Relaxed structures from a DFT study of a free-standing 4.04 nm thick (110) film of W (Im-3m); 18 atomic layers

They can include metastable forms, forms that only their symmetry keeps from distorting, and reference structures, such as a clean host or a free molecule. Many lattices were held, and may come from another functional.

A film (18 W atoms), relaxed in PBEsol:
18
Lattice="2.7477 0 0 -0.9159 2.5906 0 0 0 53.1" pbc="T T F"
W 0.916 1.295 7.696
W 0 0 9.842
W 0.916 1.295 12.075
W 0 0 14.302
W 0.916 1.295 16.529
W 0 0 18.754
W 0.916 1.295 20.984
W 0 0 23.212
W 0.916 1.295 25.437
W 0 0 27.663
W 0.916 1.295 29.888
W 0 0 32.116
W 0.916 1.295 34.346
W 0 0 36.571
W 0.916 1.295 38.798
W 0 0 41.025
W 0.916 1.295 43.258
W 0 0 45.404

A film (18 W atoms), relaxed in r2SCAN:
18
Lattice="2.7477 0 0 -0.9159 2.5906 0 0 0 53.1" pbc="T T F"
W 0.916 1.295 7.571
W 0 0 9.731
W 0.916 1.295 11.983
W 0 0 14.224
W 0.916 1.295 16.467
W 0 0 18.706
W 0.916 1.295 20.949
W 0 0 23.191
W 0.916 1.295 25.429
W 0 0 27.671
W 0.916 1.295 29.909
W 0 0 32.151
W 0.916 1.295 34.394
W 0 0 36.633
W 0.916 1.295 38.876
W 0 0 41.117
W 0.916 1.295 43.369
W 0 0 45.529
